Relaxed crystal structures

CsAgTe (Pmma), relaxed in r2SCAN+rVV10:
{"group": "Pmma", "cell": {"a": 5.903, "b": 5.239, "c": 7.669}, "sites": [["Cs", "2f", 0.25, 0.5, 0.6885], ["Ag", "2a", 0, 0, 0], ["Te", "2e", 0.25, 0, 0.2867]]}

CsLiTe (Pmma), relaxed in r2SCAN+rVV10:
{"group": "Pmma", "cell": {"a": 6.111, "b": 5.011, "c": 7.91}, "sites": [["Cs", "2f", 0.25, 0.5, 0.6542], ["Li", "2a", 0, 0, 0], ["Te", "2e", 0.25, 0, 0.2607]]}

NaAgTe (Pnma), relaxed in r2SCAN+rVV10:
{"group": "Pnma", "cell": {"a": 7.747, "b": 4.536, "c": 8.425}, "sites": [["Na", "4c", 0.03, 0.25, 0.6815], ["Ag", "4c", 0.12, 0.25, 0.0537], ["Te", "4c", 0.754, 0.25, 0.1242]]}

CsSbTe (P21/m), relaxed in r2SCAN+rVV10:
{"group": "P2_1/m", "cell": {"a": 6.17, "b": 4.55, "c": 9.876, "beta": 101.82}, "sites": [["Cs", "2e", 0.6169, 0.75, 0.2978], ["Sb", "2e", 0.1479, 0.25, 0.0497], ["Te", "2e", 0.1183, 0.25, 0.3219]]}

LiTeI (P41), relaxed in r2SCAN+rVV10:
{"group": "P4_1", "cell": {"a": 9.298, "c": 4.694}, "sites": [["Li", "4a", 0.6118, 0.0718, 0], ["Te", "4a", 0.8825, 0.1504, 0.2875], ["I", "4a", 0.4847, 0.8046, 0.0173]]}

RbAuTe (Cmcm), relaxed in r2SCAN+rVV10:
{"group": "Cmcm", "cell": {"a": 7.121, "b": 8.584, "c": 7.223}, "sites": [["Rb", "4c", 0, 0.6457, 0.25], ["Au", "4a", 0, 0, 0], ["Te", "4c", 0, 0.2168, 0.25]]}
